Relaxed crystal structures

Na2Zn3SiAs4 (Pm), relaxed in r2SCAN:
{"group": "Pm", "cell": {"a": 7.047, "b": 4.047, "c": 7.424, "beta": 89.62}, "sites": [["Na", "1a", 0, 0, 0], ["Na", "1b", 0.5162, 0.5, 0.0051], ["Si", "1a", 0.3551, 0, 0.6152], ["Zn", "1b", 0.8346, 0.5, 0.5988], ["Zn", "1a", 0.6941, 0, 0.357], ["Zn", "1b", 0.1645, 0.5, 0.3299], ["As", "1a", 0.3497, 0, 0.295], ["As", "1b", 0.8406, 0.5, 0.2494], ["As", "1a", 0.6691, 0, 0.7273], ["As", "1b", 0.1834, 0.5, 0.7267]]}

Li2Zn3SiAs4 (I-42m), relaxed in r2SCAN:
{"group": "I-42m", "cell": {"a": 5.717, "c": 11.517}, "sites": [["Si", "2a", 0, 0, 0], ["Zn", "2b", 0, 0, 0.5], ["Zn", "4d", 0, 0.5, 0.25], ["Li", "4e", 0, 0, 0.2591], ["As", "8i", 0.2392, 0.2392, 0.1198]]}

Li2Cd3SiAs4 (I-42m), relaxed in r2SCAN:
{"group": "I-42m", "cell": {"a": 6.043, "c": 12.015}, "sites": [["Si", "2a", 0, 0, 0], ["Cd", "2b", 0, 0, 0.5], ["Cd", "4d", 0, 0.5, 0.25], ["Li", "4e", 0, 0, 0.2577], ["As", "8i", 0.2268, 0.2268, 0.1164]]}

KLiSiAs2 (I-4m2), relaxed in r2SCAN:
{"group": "I-4m2", "cell": {"a": 3.932, "c": 14.278}, "sites": [["K", "2a", 0, 0, 0], ["Li", "2c", 0, 0.5, 0.25], ["Si", "2d", 0, 0.5, 0.75], ["As", "4e", 0, 0, 0.3541]]}

Li2Cd3SiAs4 (C2), relaxed in r2SCAN:
{"group": "C2", "cell": {"a": 8.679, "b": 11.955, "c": 6.048, "beta": 135.21}, "sites": [["Si", "2a", 0, 0, 0], ["Li", "2a", 0, 0.2618, 0], ["Cd", "2a", 0, 0.5108, 0], ["Li", "2b", 0, 0.0006, 0.5], ["Cd", "2b", 0, 0.2548, 0.5], ["Cd", "2b", 0, 0.7504, 0.5], ["As", "4c", 0.2237, 0.1177, 0.0023], ["As", "4c", 0.7713, 0.8844, 0.5431]]}

Li2Cd3SiAs4 (P-42m), relaxed in r2SCAN:
{"group": "P-42m", "cell": {"a": 6.039, "c": 6.113}, "sites": [["Si", "1a", 0, 0, 0], ["Cd", "1d", 0.5, 0.5, 0], ["Cd", "2f", 0.5, 0, 0.5], ["Li", "2e", 0.5, 0, 0], ["As", "4n", 0.228, 0.228, 0.2321]]}

Li2Zn3SiSb4 (I-42m), relaxed in PBEsol:
{"group": "I-42m", "cell": {"a": 6.173, "c": 12.232}, "sites": [["Si", "2a", 0, 0, 0], ["Zn", "2b", 0, 0, 0.5], ["Zn", "4d", 0, 0.5, 0.25], ["Li", "4c", 0, 0.5, 0], ["Sb", "8i", 0.2439, 0.2439, 0.1306]]}

Li2Cd3SiSb4 (I-42m), relaxed in r2SCAN:
{"group": "I-42m", "cell": {"a": 6.503, "c": 12.943}, "sites": [["Si", "2a", 0, 0, 0], ["Cd", "2b", 0, 0, 0.5], ["Cd", "4d", 0, 0.5, 0.25], ["Li", "4c", 0, 0.5, 0], ["Sb", "8i", 0.2293, 0.2293, 0.1218]]}
